Relaxed surfaces of Ti3VC4 (Cmmm)

Miller indices refer to the conventional cell with roughly a = 6.1 Å, b = 8.6 Å, c = 3.0 Å. A slab's termination, or an adsorbate's site, needn't be the most stable one. Unless it was free, the lattice is the bulk crystal's, which may come from another functional.

A (201) slab (16 C, 12 Ti and 4 V atoms), relaxed in RPBE:
32
Lattice="6.0946 0 0 0.0085 6.0946 0 0 0 21.2228" pbc="T T F"
C 6.068 3.072 7.333
C 3.08 6.064 7.333
C 6.072 6.064 7.324
Ti 4.57 1.522 7.438
C 3.076 3.072 7.351
Ti 1.529 4.568 7.438
Ti 1.528 1.526 7.453
V 4.571 4.565 7.55
C 1.545 1.542 9.543
C 4.554 1.542 9.522
C 1.548 4.551 9.522
C 4.561 4.554 9.497
Ti 0.01 0.01 9.559
Ti 3.041 0.007 9.553
Ti 0.011 3.041 9.553
V 3.036 3.032 9.571
C 0.019 0.018 11.726
C 3.031 0.021 11.701
V 1.543 1.541 11.652
Ti 4.568 1.531 11.67
C 0.026 3.031 11.701
C 3.034 3.03 11.68
Ti 1.538 4.566 11.67
Ti 4.569 4.563 11.664
V 0.008 0.008 13.672
Ti 3.05 0.005 13.785
Ti 3.051 3.047 13.769
Ti 0.009 3.05 13.785
C 1.503 1.501 13.872
C 4.605 1.501 13.89
C 1.507 4.603 13.89
C 4.61 4.604 13.898

A (201) slab with O added as an adsorbate (16 C, 1 O, 12 Ti and 4 V atoms), relaxed in RPBE with the first 16 atoms held:
33
Lattice="6.0946 0 0 0.0085 6.0946 0 0 0 21.2228" pbc="T T F"
C 3.076 3.072 6.101
C 6.068 3.072 6.083
C 3.08 6.064 6.083
C 6.072 6.064 6.074
Ti 1.528 1.526 6.203
Ti 4.57 1.522 6.188
Ti 1.529 4.568 6.188
V 4.571 4.565 6.3
C 4.561 4.554 8.247
Ti 0.01 0.01 8.309
Ti 3.041 0.007 8.303
C 1.545 1.542 8.293
C 4.554 1.542 8.272
Ti 0.011 3.041 8.303
V 3.036 3.032 8.321
C 1.548 4.551 8.272
C 3.032 0.018 10.444
Ti 4.569 1.539 10.427
V 1.54 1.554 10.381
C 3.027 3.039 10.437
Ti 4.572 4.548 10.414
Ti 1.537 4.566 10.418
C 0.016 0.021 10.463
C 0.033 3.042 10.452
V 0.03 0.081 12.394
Ti 3.008 0.055 12.501
C 4.626 1.444 12.573
C 1.504 1.535 12.627
Ti 0.023 3.057 12.571
Ti 3.03 3.058 12.556
C 1.517 4.613 12.644
C 4.624 4.686 12.794
O 4.59 3.793 13.827

A (201) slab with O added as an adsorbate (16 C, 1 O, 12 Ti and 4 V atoms), relaxed in RPBE with the first 16 atoms held:
33
Lattice="6.0946 0 0 0.0085 6.0946 0 0 0 21.2228" pbc="T T F"
C 3.076 3.072 6.101
C 6.068 3.072 6.083
C 3.08 6.064 6.083
C 6.072 6.064 6.074
Ti 1.528 1.526 6.203
Ti 4.57 1.522 6.188
Ti 1.529 4.568 6.188
V 4.571 4.565 6.3
C 4.561 4.554 8.247
Ti 0.01 0.01 8.309
Ti 3.041 0.007 8.303
C 1.545 1.542 8.293
C 4.554 1.542 8.272
Ti 0.011 3.041 8.303
V 3.036 3.032 8.321
C 1.548 4.551 8.272
V 1.544 1.542 10.381
Ti 4.566 1.54 10.415
C 3.038 3.034 10.43
Ti 1.546 4.564 10.415
C 0.021 0.021 10.455
C 3.033 0.031 10.45
C 0.035 3.033 10.45
Ti 4.567 4.56 10.452
V 0.068 0.068 12.375
Ti 3.023 0.049 12.526
Ti 0.053 3.023 12.526
Ti 3.054 3.05 12.549
C 1.536 1.534 12.607
C 4.637 1.49 12.625
C 1.496 4.635 12.625
C 4.667 4.661 12.672
O 4.226 4.22 13.866
